Relaxed surfaces of Hf3Zr9O4 (R32)

Miller indices refer to the conventional cell with roughly a = 5.6 Å, c = 31.1 Å. A slab's termination, or an adsorbate's site, needn't be the most stable one. Unless it was free, the lattice is the bulk crystal's, which may come from another functional.

A (11-26) slab (12 Hf, 16 O and 36 Zr atoms), relaxed in r2SCAN with the first 32 atoms held:
64
Lattice="9.7534 0 0 3.2511 11.7821 0 0 0 23.8916" pbc="T T F"
O 1.674 3.916 6.547
O 6.5 9.776 6.498
Zr 6.383 7.854 7.247
O 9.696 0.323 7.343
Zr 1.496 1.973 7.296
O 4.892 6.124 7.329
Zr 4.853 1.882 7.438
Zr 8.115 1.887 7.446
Zr 3.284 7.753 7.442
Zr 9.702 7.774 7.434
Zr 4.866 10.553 7.524
Hf 9.832 4.545 7.721
Hf 3.249 4.607 7.663
Zr 8.044 10.45 7.711
Hf 6.393 4.587 7.797
Zr 11.459 10.487 7.785
O 11.379 8.449 8.723
O 6.502 2.615 8.754
Zr 6.468 0.561 9.749
Zr 4.911 6.427 9.735
Zr 11.343 6.426 9.737
Zr 3.25 0.532 9.804
Zr 9.789 0.56 9.751
Zr 8.129 6.397 9.79
O 9.753 4.801 9.944
O 8.128 10.749 9.974
Hf 8.128 3.274 10.147
Zr 9.753 9.175 10.129
Hf 1.599 3.252 10.187
Hf 4.903 3.252 10.187
Zr 3.208 9.139 10.195
Zr 6.546 9.139 10.195
O 1.61 1.271 11.213
O 6.496 7.113 11.186
Zr 6.455 5.086 12.213
Zr 9.789 5.068 12.214
Zr 4.846 11.009 12.213
Zr 8.175 10.999 12.224
Zr 3.243 5.057 12.306
Zr 11.387 10.969 12.288
O 4.877 3.476 12.433
O 3.27 9.403 12.473
Zr 4.872 7.801 12.638
Hf 3.229 1.934 12.665
Hf 6.45 1.917 12.668
Hf 9.779 1.927 12.654
Zr 8.08 7.773 12.691
Zr 11.412 7.809 12.704
O 1.602 5.746 13.681
O 9.756 11.71 13.698
Zr 8.131 3.771 14.612
Zr 1.518 3.731 14.655
Zr 4.862 3.763 14.686
Zr 3.277 9.698 14.697
Zr 6.573 9.67 14.654
Zr 9.666 9.662 14.652
Hf 1.586 0.542 14.953
Hf 4.842 0.565 15.028
Hf 8.132 0.617 14.962
Zr 6.488 6.474 15.005
Zr 9.752 6.481 15.008
O 9.741 2.081 15.066
Zr 3.235 6.418 15.081
O 8.151 8.034 15.097

A (11-26) slab (12 Hf, 16 O and 36 Zr atoms), relaxed in r2SCAN with the first 32 atoms held:
64
Lattice="9.7534 0 0 3.2511 11.7821 0 0 0 23.8916" pbc="T T F"
O 9.755 2.075 6.333
Zr 3.26 6.413 6.349
O 8.162 8.032 6.308
Hf 1.602 0.54 6.438
Hf 4.849 0.564 6.37
Hf 8.14 0.607 6.431
Zr 6.506 6.469 6.402
Zr 9.767 6.482 6.401
Zr 4.87 3.752 6.726
Zr 3.273 9.692 6.709
Zr 6.57 9.662 6.741
Zr 9.67 9.66 6.748
Zr 1.533 3.727 6.764
Zr 8.142 3.763 6.783
O 1.617 5.742 7.731
O 9.758 11.704 7.699
Hf 6.476 1.907 8.732
Hf 9.78 1.907 8.732
Zr 8.084 7.793 8.723
Zr 11.422 7.793 8.723
Hf 3.251 1.928 8.772
Zr 4.877 7.829 8.789
O 3.251 9.403 8.944
O 4.877 3.455 8.975
Zr 3.252 5.052 9.129
Zr 11.378 10.968 9.115
Zr 6.467 5.08 9.181
Zr 9.788 5.081 9.183
Zr 4.842 10.998 9.169
Zr 8.164 10.997 9.167
O 1.626 1.269 10.164
O 6.502 7.104 10.195
Hf 1.582 3.229 11.192
Hf 4.892 3.25 11.188
Hf 8.117 3.289 11.222
Zr 6.548 9.119 11.231
Zr 3.235 9.169 11.19
Zr 9.774 9.177 11.262
O 9.744 4.801 11.465
O 8.125 10.733 11.45
Zr 6.463 0.54 11.637
Zr 8.158 6.427 11.637
Zr 3.258 0.528 11.67
Zr 9.787 0.547 11.66
Zr 4.917 6.403 11.654
Zr 11.36 6.401 11.698
O 6.498 2.627 12.596
O 11.427 8.474 12.653
Hf 6.392 4.578 13.591
Zr 11.473 10.492 13.613
Hf 9.835 4.53 13.676
Hf 3.257 4.604 13.727
Zr 8.063 10.428 13.706
Zr 8.112 1.896 13.928
Zr 3.318 7.762 13.942
Zr 4.881 10.55 13.914
Zr 4.89 1.878 13.961
Zr 9.75 7.784 13.97
O 9.693 0.328 14.068
Zr 1.497 1.957 14.11
O 4.906 6.118 14.071
Zr 6.404 7.844 14.162
O 1.684 3.904 14.841
O 6.52 9.765 14.926

A (11-26) slab with F added as an adsorbate (1 F, 12 Hf, 16 O and 36 Zr atoms), relaxed in r2SCAN with the first 32 atoms held:
65
Lattice="9.7534 0 0 3.2511 11.7821 0 0 0 23.8916" pbc="T T F"
O 1.674 3.916 6.547
O 6.5 9.776 6.498
Zr 6.383 7.854 7.247
O 9.696 0.323 7.343
Zr 1.496 1.973 7.296
O 4.892 6.124 7.329
Zr 4.853 1.882 7.438
Zr 8.115 1.887 7.446
Zr 3.284 7.753 7.442
Zr 9.702 7.774 7.434
Zr 4.866 10.553 7.524
Hf 9.832 4.545 7.721
Hf 3.249 4.607 7.663
Zr 8.044 10.45 7.711
Hf 6.393 4.587 7.797
Zr 11.459 10.487 7.785
O 11.379 8.449 8.723
O 6.502 2.615 8.754
Zr 6.468 0.561 9.749
Zr 4.911 6.427 9.735
Zr 11.343 6.426 9.737
Zr 3.25 0.532 9.804
Zr 9.789 0.56 9.751
Zr 8.129 6.397 9.79
O 9.753 4.801 9.944
O 8.128 10.749 9.974
Hf 8.128 3.274 10.147
Zr 9.753 9.175 10.129
Hf 1.599 3.252 10.187
Hf 4.903 3.252 10.187
Zr 3.208 9.139 10.195
Zr 6.546 9.139 10.195
O 1.611 1.27 11.209
O 6.491 7.113 11.197
Zr 6.453 5.088 12.236
Zr 9.797 5.07 12.21
Zr 4.849 11.007 12.213
Zr 8.17 10.992 12.223
Zr 3.244 5.058 12.306
Zr 11.385 10.973 12.281
O 4.871 3.468 12.433
O 3.271 9.408 12.468
Hf 3.232 1.935 12.657
Hf 6.452 1.915 12.655
Hf 9.786 1.916 12.653
Zr 4.868 7.798 12.666
Zr 8.082 7.776 12.688
Zr 11.401 7.825 12.689
O 1.6 5.765 13.68
O 9.751 11.715 13.695
Zr 1.506 3.728 14.629
Zr 8.148 3.775 14.565
Zr 9.675 9.663 14.644
Zr 4.875 3.731 14.661
Zr 3.258 9.704 14.693
Zr 6.569 9.68 14.663
Hf 1.595 0.55 14.946
Hf 4.843 0.58 15.027
Hf 8.12 0.629 14.961
Zr 9.741 6.476 15.017
O 9.738 2.09 15.053
Zr 3.194 6.454 15.052
Zr 6.502 6.536 15.055
O 8.148 8.028 15.082
F 4.873 5.569 16.127

A (11-26) slab with F added as an adsorbate (1 F, 12 Hf, 16 O and 36 Zr atoms), relaxed in r2SCAN with the first 32 atoms held:
65
Lattice="9.7534 0 0 3.2511 11.7821 0 0 0 23.8916" pbc="T T F"
O 1.674 3.916 6.547
O 6.5 9.776 6.498
Zr 6.383 7.854 7.247
O 9.696 0.323 7.343
Zr 1.496 1.973 7.296
O 4.892 6.124 7.329
Zr 4.853 1.882 7.438
Zr 8.115 1.887 7.446
Zr 3.284 7.753 7.442
Zr 9.702 7.774 7.434
Zr 4.866 10.553 7.524
Hf 9.832 4.545 7.721
Hf 3.249 4.607 7.663
Zr 8.044 10.45 7.711
Hf 6.393 4.587 7.797
Zr 11.459 10.487 7.785
O 11.379 8.449 8.723
O 6.502 2.615 8.754
Zr 6.468 0.561 9.749
Zr 4.911 6.427 9.735
Zr 11.343 6.426 9.737
Zr 3.25 0.532 9.804
Zr 9.789 0.56 9.751
Zr 8.129 6.397 9.79
O 9.753 4.801 9.944
O 8.128 10.749 9.974
Hf 8.128 3.274 10.147
Zr 9.753 9.175 10.129
Hf 1.599 3.252 10.187
Hf 4.903 3.252 10.187
Zr 3.208 9.139 10.195
Zr 6.546 9.139 10.195
O 1.614 1.27 11.222
O 6.496 7.115 11.188
Zr 6.45 5.083 12.205
Zr 9.791 5.069 12.217
Zr 4.846 11.016 12.244
Zr 8.159 10.986 12.236
Zr 3.246 5.051 12.298
Zr 11.385 10.976 12.272
O 4.874 3.475 12.426
O 3.28 9.413 12.463
Hf 9.779 1.93 12.65
Zr 4.877 7.816 12.64
Hf 3.237 1.93 12.681
Hf 6.458 1.925 12.654
Zr 8.09 7.746 12.684
Zr 11.421 7.807 12.691
O 1.615 5.753 13.672
O 9.756 11.725 13.686
Zr 1.513 3.748 14.647
Zr 8.129 3.769 14.59
Zr 6.584 9.602 14.641
Zr 9.703 9.66 14.615
Zr 4.888 3.765 14.675
Zr 3.195 9.706 14.684
Hf 1.578 0.598 14.979
Hf 4.896 0.59 15.017
Hf 8.129 0.608 14.978
O 9.744 2.08 15.048
Zr 6.498 6.48 15
Zr 9.777 6.501 15.006
Zr 3.261 6.427 15.068
O 8.169 8.032 15.081
F 6.464 11.578 16.086

A (11-26) slab (15 Hf, 20 O and 45 Zr atoms), relaxed in r2SCAN with the first 18 atoms held:
80
Lattice="9.7534 0 0 3.2511 11.7821 0 0 0 27.3349" pbc="T T F"
O 6.502 2.615 12.446
O 11.379 8.449 12.415
Zr 6.468 0.561 13.441
Zr 9.789 0.56 13.443
Zr 4.911 6.427 13.428
Zr 11.343 6.426 13.429
Zr 3.25 0.532 13.496
Zr 8.129 6.397 13.482
O 9.753 4.801 13.636
O 8.128 10.749 13.667
Hf 8.128 3.274 13.839
Zr 9.753 9.175 13.821
Hf 1.599 3.252 13.879
Hf 4.903 3.252 13.879
Zr 3.208 9.139 13.887
Zr 6.546 9.139 13.887
O 1.626 1.269 14.92
O 6.502 7.104 14.889
O 6.568 5.22 7.797
Zr 6.454 3.267 8.48
O 9.796 7.484 8.539
Zr 4.929 9.15 8.534
O 4.877 1.665 8.559
Zr 9.792 3.214 8.624
Zr 8.204 9.105 8.629
Zr 11.451 9.109 8.636
Zr 3.281 3.239 8.692
Hf 4.963 5.873 8.939
Hf 8.148 5.963 8.888
Zr 3.272 11.778 8.936
Zr 3.35 0.047 8.983
Zr 6.479 0.019 9.008
Hf 11.272 5.923 9.016
O 6.545 9.8 9.932
O 1.641 3.965 10.007
Zr 6.496 7.745 10.901
Zr 9.823 7.784 10.94
Zr 1.601 1.874 10.957
Zr 4.92 1.895 10.954
Zr 8.154 1.901 10.99
Zr 3.276 7.778 10.988
O 9.747 0.292 11.182
O 4.872 6.144 11.152
Zr 4.885 10.494 11.324
Hf 3.244 4.623 11.398
Hf 6.469 4.581 11.427
Hf 9.768 4.596 11.408
Zr 8.065 10.488 11.428
Zr 11.433 10.484 11.415
Zr 3.22 5.033 15.945
Zr 6.458 5.096 15.909
Zr 9.748 5.054 15.907
Zr 4.849 11.006 15.903
Zr 8.194 11.024 15.907
Zr 11.399 10.977 15.952
O 4.872 3.465 16.131
O 3.273 9.405 16.143
Hf 3.264 1.91 16.331
Zr 4.856 7.798 16.328
Hf 6.496 1.944 16.399
Hf 9.807 1.94 16.357
Zr 8.096 7.81 16.36
Zr 11.413 7.807 16.361
O 1.593 5.73 17.346
O 9.787 11.711 17.377
Zr 1.542 3.729 18.33
Zr 6.577 9.673 18.316
Zr 9.684 9.661 18.314
Zr 4.934 3.764 18.399
Zr 3.29 9.687 18.374
Hf 1.646 0.54 18.649
Hf 8.197 0.564 18.642
Zr 8.118 3.666 18.561
Hf 4.876 0.566 18.705
Zr 3.264 6.453 18.658
Zr 9.767 6.488 18.664
O 9.801 2.063 18.764
O 8.172 8.06 18.774
Zr 6.648 6.406 18.85
O 6.487 4.493 19.577

A (10-10) slab (21 Hf, 28 O and 63 Zr atoms), relaxed in r2SCAN:
112
Lattice="5.6311 0 0 0 31.0479 0 0 0 24.8403" pbc="T T F"
O 2.694 9.118 7.633
Zr 4.53 13.001 7.644
O 2.838 14.232 7.613
Zr 4.612 18.122 7.641
Zr 1.213 25.92 7.639
O 2.882 27.174 7.622
Hf 1.004 0.055 7.726
O 2.728 1.216 7.671
Zr 4.434 2.553 7.669
Zr 0.958 5.131 7.651
Zr 4.393 7.85 7.654
Hf 0.987 10.264 7.704
Zr 1.138 15.532 7.663
Hf 1.195 20.775 7.725
Zr 4.697 23.141 7.668
Zr 4.607 28.423 7.675
O 5.443 6.463 9.047
O 0.167 24.538 9.029
Zr 3.926 25.834 9.049
Zr 1.68 7.749 9.101
Hf 3.71 10.378 9.13
O 5.566 11.617 9.095
Zr 1.814 12.908 9.067
O 0.11 19.454 9.062
Zr 1.792 2.592 9.181
Zr 3.598 5.162 9.201
Zr 3.792 15.538 9.157
Zr 1.983 18.124 9.196
Hf 3.857 20.686 9.241
Zr 2.032 23.275 9.222
Zr 1.923 28.481 9.162
Hf 3.69 31.037 9.185
Zr 0.809 5.175 10.744
Zr 4.785 18.123 10.736
Zr 4.543 2.56 10.847
O 2.688 3.873 10.823
Zr 4.603 7.794 10.761
Hf 0.84 10.368 10.789
Zr 4.73 12.98 10.772
O 2.913 16.842 10.806
Hf 1.075 20.696 10.778
O 2.948 21.952 10.829
Zr 4.826 23.274 10.765
Zr 0.988 25.901 10.76
O 2.795 29.793 10.833
Hf 0.929 0 10.861
Zr 1.071 15.543 10.859
Zr 4.656 28.481 10.851
Zr 1.743 2.593 12.414
Zr 3.576 5.175 12.42
Zr 1.743 7.756 12.426
O 5.552 9.098 12.389
Hf 3.721 10.362 12.414
Zr 1.859 12.915 12.426
O 0.04 14.236 12.429
Zr 3.861 15.57 12.413
Zr 2.034 18.146 12.422
Hf 3.864 20.699 12.42
Zr 2.034 23.251 12.418
Zr 3.861 25.827 12.427
O 0.04 27.161 12.411
Zr 1.859 28.482 12.415
Hf 3.721 31.036 12.426
O 5.552 1.252 12.451
O 2.688 6.476 14.017
Zr 4.543 7.789 13.994
Hf 0.929 10.349 13.979
O 2.795 11.604 14.008
Zr 4.656 12.917 13.99
O 2.948 19.446 14.012
O 2.913 24.556 14.034
Zr 1.071 25.855 13.982
Zr 4.603 2.556 14.08
Zr 0.809 5.175 14.096
Zr 0.988 15.496 14.08
Zr 4.826 18.123 14.076
Hf 1.075 20.702 14.063
Zr 4.785 23.274 14.105
Zr 4.73 28.417 14.069
Hf 0.84 31.029 14.052
Zr 3.598 5.187 15.639
Zr 2.032 18.122 15.618
Hf 3.857 20.712 15.599
Zr 1.983 23.273 15.644
Zr 1.68 2.601 15.74
Zr 1.792 7.758 15.66
Hf 3.69 10.36 15.655
Zr 1.923 12.916 15.678
Zr 3.792 25.859 15.684
O 5.566 29.78 15.745
Hf 3.71 31.02 15.71
O 5.443 3.886 15.793
Zr 3.926 15.564 15.791
O 0.167 16.859 15.811
O 0.11 21.943 15.778
Zr 1.814 28.489 15.773
Hf 0.987 0.086 17.137
Hf 1.004 10.295 17.114
Hf 1.195 20.622 17.115
O 2.694 1.231 17.208
Zr 4.393 2.499 17.186
Zr 0.958 5.218 17.189
Zr 4.434 7.797 17.171
O 2.728 9.133 17.169
Zr 4.607 12.974 17.165
O 2.882 14.224 17.218
Zr 1.213 15.477 17.202
Zr 4.697 18.257 17.172
Zr 4.612 23.275 17.199
Zr 1.138 25.866 17.177
O 2.838 27.165 17.228
Zr 4.53 28.397 17.196

A (11-23) slab (12 Hf, 16 O and 36 Zr atoms), relaxed in r2SCAN with the first 24 atoms held:
64
Lattice="9.7534 0 0 -1.6256 10.7255 0 0 0 25.3495" pbc="T T F"
Hf 0.026 8.997 10.81
Hf 3.251 9.009 10.766
Hf 6.476 8.997 10.81
O 3.251 2.252 10.905
Zr 1.591 6.277 11.005
Zr 4.912 6.277 11.007
Zr 8.127 6.261 11.065
O 0 4.778 11.592
Zr 1.626 3.282 12.106
Zr 4.833 3.262 12.178
Zr 8.171 3.262 12.178
O 6.502 7.307 12.28
Zr 0.001 0.501 12.416
Zr 3.215 0.517 12.358
Zr 6.537 0.517 12.356
O 0 9.709 12.934
Hf 1.599 8.258 13.527
Hf 4.903 8.258 13.527
Hf 8.128 8.27 13.483
O 8.128 1.513 13.622
Zr 0.036 5.538 13.724
Zr 6.468 5.538 13.722
Zr 3.25 5.522 13.782
O 4.877 4.039 14.309
O 1.572 0.152 7.646
Hf 4.922 9.597 8.187
Hf 1.536 9.723 8.182
Hf 8.162 9.672 8.216
Zr 3.221 7.022 8.423
Zr 6.431 7.045 8.382
Zr -0.018 7.054 8.422
O 8.145 3.067 8.496
O 4.803 5.496 8.691
Zr 6.501 4.06 9.261
Zr -0.06 4.033 9.45
Zr 1.699 1.266 9.535
Zr 8.033 1.273 9.547
Zr 3.322 4.034 9.525
O 1.639 8.038 9.584
Zr 4.883 1.211 9.782
O 4.887 10.413 10.221
Zr -0.03 2.493 14.928
Zr 3.298 2.534 14.888
Zr 6.52 2.565 14.898
O 1.615 6.551 15.024
Zr 0.053 10.521 15.046
Zr 6.457 10.485 15.029
Zr 3.238 10.482 15.094
O 4.879 8.992 15.63
Hf -0.037 7.596 16.129
Hf 3.258 7.572 16.098
O 3.259 0.765 16.318
Zr 1.545 4.801 16.411
Hf 6.47 7.516 16.355
Zr 4.927 4.79 16.479
Zr 8.149 4.72 16.598
O 0.087 3.306 17.226
O 6.553 5.764 17.379
Zr 4.913 1.708 17.477
Zr 8.227 1.721 17.515
Zr 1.704 1.802 17.476
Zr 8.117 9.923 17.625
Zr 1.608 9.763 17.703
Zr 4.903 9.846 17.694

A (10-11) slab (9 Hf, 12 O and 27 Zr atoms), relaxed in r2SCAN with the first 19 atoms held:
48
Lattice="5.6311 0 0 -2.8156 10.4762 0 0 0 29.063" pbc="T T F"
O 2.816 0.977 11.761
Hf -1.862 10.22 11.928
Zr 1.858 7.677 12.318
O 0 6.405 12.554
Zr 3.779 5.119 12.8
Zr 1.918 2.541 13.159
Hf 3.724 0 13.56
Zr -0.898 7.935 13.96
Zr 0.964 5.357 14.32
O 2.816 4.071 14.566
Zr 4.673 2.799 14.802
Hf 0.954 0.256 15.191
O 0 9.499 15.359
Zr 1.856 8.192 15.599
Zr 3.704 5.616 15.968
Zr 1.856 3.041 16.338
O 0 1.734 16.578
Hf 3.769 0.5 16.745
Zr -0.958 8.433 17.135
Zr -0.986 6.719 7.744
O 2.823 5.661 7.834
Zr 1.072 4.457 8.059
Zr 4.56 1.651 8.472
Hf -1.756 9.78 8.867
Zr 1.969 7.158 9.149
Zr 3.805 4.499 9.47
O 0.037 3.251 9.628
Zr 1.899 2.041 9.978
Hf 0.924 9.965 10.405
O 2.792 8.767 10.492
Zr -0.991 7.424 10.78
Zr 0.896 4.882 11.123
Zr 4.695 2.268 11.509
O 2.813 7.161 17.363
Zr 0.947 5.879 17.628
Zr 4.724 3.279 17.984
Hf 0.937 0.731 18.347
Zr 1.928 8.679 18.817
Zr 3.737 6.102 19.15
O -0.043 4.851 19.488
Zr 1.819 3.588 19.603
Hf 3.793 0.963 19.987
O 2.84 10.33 20.199
Zr -1.047 8.85 20.301
Zr 1.095 6.399 20.671
Zr 4.551 3.649 21.056
Hf 1.058 1.362 21.323
O 2.817 2.422 21.273

A (01-12) slab (9 Hf, 12 O and 27 Zr atoms), relaxed in r2SCAN:
48
Lattice="5.6311 0 0 0 10.8479 0 0 0 28.8981" pbc="T T F"
Zr 1.702 3.448 7.657
O 5.601 4.551 7.987
Zr 3.786 5.631 8.403
Hf 0.851 0.544 8.563
O 2.69 1.68 8.57
Zr 4.596 2.804 8.9
Zr 1.753 8.373 9.08
Hf 3.572 0.051 9.788
Zr 0.889 5.423 9.791
Zr 1.934 2.551 10.602
Zr 4.718 7.888 10.551
O 2.865 9.148 10.903
Zr 3.871 4.933 11.432
Hf 0.991 10.316 11.385
O 0.039 6.209 11.76
Zr 4.731 1.915 12.088
Zr 1.881 7.44 12.066
O 2.9 3.213 12.517
Zr 1.038 4.496 12.889
Hf 3.82 9.855 12.855
O 0.05 0.21 13.271
Zr 1.92 1.495 13.623
Zr 4.782 6.955 13.696
Zr 3.783 3.962 14.449
Hf 0.977 9.386 14.449
Zr 4.782 0.969 15.202
Zr 1.92 6.43 15.275
O 0.05 7.715 15.627
Zr 1.038 3.429 16.009
Hf 3.82 8.918 16.044
O 2.9 4.711 16.381
Zr 1.881 0.485 16.833
Zr 4.731 6.01 16.81
O 0.039 1.716 17.139
Zr 3.871 2.992 17.467
Hf 0.991 8.457 17.513
O 2.865 9.625 17.995
Zr 4.718 0.037 18.347
Zr 1.934 5.374 18.296
Zr 0.889 2.502 19.107
Hf 3.572 7.874 19.11
Zr 1.753 10.4 19.818
Zr 4.596 5.121 19.998
O 2.69 6.244 20.328
Hf 0.851 7.381 20.336
Zr 3.786 2.294 20.495
O 5.601 3.373 20.911
Zr 1.702 4.477 21.241

A (10-14) slab (18 Hf, 24 O and 54 Zr atoms), relaxed in r2SCAN:
96
Lattice="11.2623 0 0 0 12.2224 0 0 0 27.3355" pbc="T T F"
O 5.154 9.929 7.648
O 10.785 9.929 7.648
Zr 4.64 5.699 8.313
Zr 10.271 5.699 8.313
Zr 4.756 11.859 8.32
Zr 10.387 11.859 8.32
Zr 3.748 2.7 8.439
Zr 9.379 2.7 8.439
Hf 3.733 8.746 8.395
Hf 9.364 8.746 8.395
O 0.003 1.54 8.832
O 5.634 1.54 8.832
Hf 0.812 9.677 9.417
Hf 6.443 9.677 9.417
Zr 1.928 0.517 9.566
Zr 7.559 0.517 9.566
Zr 0.819 3.47 9.555
Zr 6.45 3.47 9.555
Zr 1.974 6.521 9.562
Zr 7.605 6.521 9.562
O 0.023 5.473 10.239
O 5.654 5.473 10.239
Zr 4.706 1.282 10.947
Zr 10.337 1.282 10.947
Zr 4.826 7.451 10.908
Zr 10.457 7.451 10.908
Zr 3.835 4.392 11.004
Zr 9.466 4.392 11.004
Hf 3.792 10.5 10.966
Hf 9.423 10.5 10.966
O 2.823 0.201 11.633
O 8.454 0.201 11.633
O 0.054 9.456 11.557
O 5.685 9.456 11.557
Zr 1.949 2.206 12.302
Zr 7.58 2.206 12.302
Zr 0.997 5.223 12.275
Zr 6.628 5.223 12.275
Zr 1.911 8.354 12.257
Zr 7.543 8.354 12.257
Hf 0.983 11.354 12.25
Hf 6.614 11.354 12.25
O 2.846 4.136 13.029
O 8.477 4.136 13.029
Zr 4.721 9.159 13.609
Zr 10.352 9.159 13.609
Hf 3.717 0 13.668
Hf 9.348 0 13.668
Zr 4.721 3.063 13.726
Zr 10.352 3.063 13.726
Zr 3.722 6.111 13.668
Zr 9.353 6.111 13.668
O 2.846 8.087 14.307
O 8.477 8.087 14.307
Zr 1.949 10.016 15.034
Zr 7.58 10.016 15.034
Hf 0.983 0.868 15.085
Hf 6.614 0.868 15.085
Zr 1.911 3.869 15.079
Zr 7.543 3.869 15.079
Zr 0.997 7 15.06
Zr 6.628 7 15.06
O 2.823 12.021 15.702
O 8.454 12.021 15.702
O 0.054 2.766 15.779
O 5.685 2.766 15.779
Zr 3.835 7.831 16.332
Zr 9.466 7.831 16.332
Hf 3.792 1.722 16.369
Hf 9.423 1.722 16.369
Zr 4.826 4.771 16.428
Zr 10.457 4.771 16.428
Zr 4.706 10.941 16.388
Zr 10.337 10.941 16.388
O 0.023 6.749 17.097
O 5.654 6.749 17.097
Zr 1.974 5.702 17.773
Zr 7.605 5.702 17.773
Zr 0.819 8.752 17.78
Zr 6.45 8.752 17.78
Zr 1.928 11.706 17.77
Zr 7.559 11.706 17.77
Hf 0.812 2.546 17.918
Hf 6.443 2.546 17.918
O 0.003 10.682 18.504
O 5.634 10.682 18.504
Hf 3.733 3.476 18.941
Hf 9.364 3.476 18.941
Zr 3.748 9.523 18.897
Zr 9.379 9.523 18.897
Zr 4.756 0.363 19.016
Zr 10.387 0.363 19.016
Zr 4.64 6.523 19.023
Zr 10.271 6.523 19.023
O 5.154 2.293 19.688
O 10.785 2.293 19.688

A (11-20) slab (12 Hf, 16 O and 36 Zr atoms), relaxed in r2SCAN with the first 22 atoms held:
64
Lattice="9.7534 0 0 3.2511 10.3493 0 0 0 25.3643" pbc="T T F"
Hf 0 0 11.224
Zr 6.502 5.175 11.204
Hf 3.225 0 11.269
Hf 6.529 0 11.269
Zr 3.295 5.175 11.279
Zr 9.71 5.175 11.279
Zr 1.66 2.573 12.171
Zr 4.878 2.573 12.233
Zr 8.092 2.573 12.173
Zr 4.912 7.776 12.173
Zr 8.127 7.776 12.233
Zr 11.344 7.776 12.171
O 6.502 1.244 13.131
O 3.251 3.866 13.131
O 9.753 6.484 13.131
O 6.502 9.105 13.131
Hf 4.877 0 14.039
Zr 1.626 5.175 14.019
Hf 1.652 0 14.085
Hf 8.102 0 14.085
Zr 4.833 5.175 14.095
Zr 8.171 5.175 14.095
O 6.465 1.026 7.705
O 3.272 4.095 7.691
O 9.733 6.254 7.691
O 6.54 9.323 7.705
Zr 1.626 5.175 8.359
Hf 4.877 0 8.483
Hf 8.05 0.037 8.528
Zr 4.804 5.156 8.523
Zr 8.2 5.193 8.523
Hf 4.954 10.312 8.528
Zr 6.569 2.554 9.24
Zr 6.436 7.796 9.24
Zr 3.172 2.605 9.251
Zr 9.832 7.744 9.251
Zr 9.743 2.576 9.5
Zr 3.262 7.773 9.5
O 1.632 1.245 10.323
O 8.113 3.868 10.314
O 4.891 6.482 10.314
O 11.373 9.104 10.323
Zr 3.201 2.572 14.98
Zr 6.536 2.579 14.977
Zr 9.742 2.57 15.05
Zr 3.263 7.78 15.05
Zr 6.469 7.771 14.977
Zr 9.804 7.777 14.98
O 1.624 1.256 15.956
O 8.111 3.845 15.987
O 4.893 6.504 15.987
O 11.381 9.093 15.956
Hf 0 0 16.787
Hf 6.495 0.027 16.824
Zr 6.502 5.175 16.816
Hf 6.509 10.322 16.824
Zr 3.257 5.19 16.872
Zr 9.748 5.159 16.872
Zr 1.644 2.575 17.75
Zr 4.848 2.573 17.69
Zr 8.156 7.776 17.69
Zr 11.361 7.775 17.75
Zr 8.099 2.524 17.759
Zr 4.906 7.826 17.759

A (1 1 -2 12) slab (18 Hf, 24 O and 54 Zr atoms), relaxed in r2SCAN with the first 32 atoms held:
96
Lattice="9.7534 0 0 3.2511 15.2953 0 0 0 25.2326" pbc="T T F"
Hf 3.251 0.114 11.324
Zr 9.753 7.777 11.31
Hf 0.026 0.081 11.354
Hf 6.476 0.081 11.354
Zr 3.208 7.721 11.361
Zr 6.546 7.721 11.361
O 4.877 1.625 11.625
O 6.502 5.472 11.65
O 8.128 9.317 11.673
O 9.753 13.163 11.698
Zr 3.252 3.185 11.996
Zr 6.467 3.229 11.956
Zr 9.788 3.231 11.954
Zr 3.287 10.897 11.977
Zr 6.501 10.853 12.017
Zr 9.719 10.898 11.975
Zr 4.877 5.704 13.215
Hf 11.379 13.337 13.229
Zr 1.669 5.648 13.266
Zr 8.084 5.648 13.266
Hf 4.85 13.303 13.26
Hf 8.154 13.303 13.26
O 3.251 14.847 13.53
O 1.626 3.399 13.555
O 3.251 7.243 13.578
O 4.877 11.09 13.603
Zr 8.129 1.112 13.901
Zr 1.59 1.156 13.861
Zr 4.911 1.158 13.859
Zr 4.842 8.825 13.881
Zr 8.164 8.823 13.882
Zr 11.378 8.779 13.922
Zr 6.623 11.775 7.636
Hf 6.414 4.161 7.716
Hf 9.784 4.159 7.703
O 4.93 5.803 7.689
Zr 3.226 11.865 7.668
O 8.097 13.565 7.734
Hf 3.242 4.168 7.801
Zr 9.774 12.016 7.784
O 6.539 9.682 7.942
O 6.504 2.083 8.005
Zr 6.407 7.497 8.131
Zr 9.603 15.222 8.11
Zr 3.288 7.245 8.261
Zr 9.719 7.236 8.265
Zr 12.866 14.914 8.3
Zr 6.49 14.953 8.286
Zr 4.853 9.8 9.338
Hf 4.84 2.123 9.433
Hf 8.126 2.147 9.418
Zr 8.127 9.781 9.438
Zr 11.421 9.781 9.426
Hf 1.554 2.13 9.479
O 1.652 7.504 9.717
O 4.858 15.212 9.747
O 9.737 3.679 9.805
O 3.254 11.36 9.818
Zr 4.954 5.316 10.048
Zr 4.857 12.942 10.045
Zr 1.598 5.258 10.069
Zr 8.134 5.255 10.059
Zr 11.394 12.918 10.114
Zr 8.142 12.997 10.078
Zr 9.738 3.672 15.123
Hf 9.735 11.28 15.143
Zr 3.217 3.529 15.179
Zr 6.511 3.611 15.189
Hf 3.305 11.242 15.173
Hf 6.502 11.284 15.153
O 8.116 5.2 15.429
O 8.128 12.809 15.378
O 6.521 1.345 15.516
O 9.749 9.065 15.534
Zr 9.73 14.391 15.745
Zr 3.215 6.774 15.819
Zr 9.683 6.782 15.826
Zr 3.265 14.351 15.772
Zr 6.549 14.379 15.837
Zr 6.515 6.746 15.873
Zr 8.298 1.652 16.898
Hf 8.042 9.329 16.938
Hf 11.383 9.309 16.92
Zr 4.885 1.611 16.968
Hf 4.754 9.013 17.049
Zr 1.769 1.298 17.137
O 4.859 14.437 17.242
O 4.886 6.907 17.31
O 3.264 2.984 17.521
Zr 1.611 4.526 17.467
O 3.305 10.591 17.473
Zr 4.858 12.32 17.547
Zr 8.173 12.323 17.548
Zr 11.363 12.329 17.477
Zr 8.119 4.653 17.562
Zr 4.742 4.789 17.597
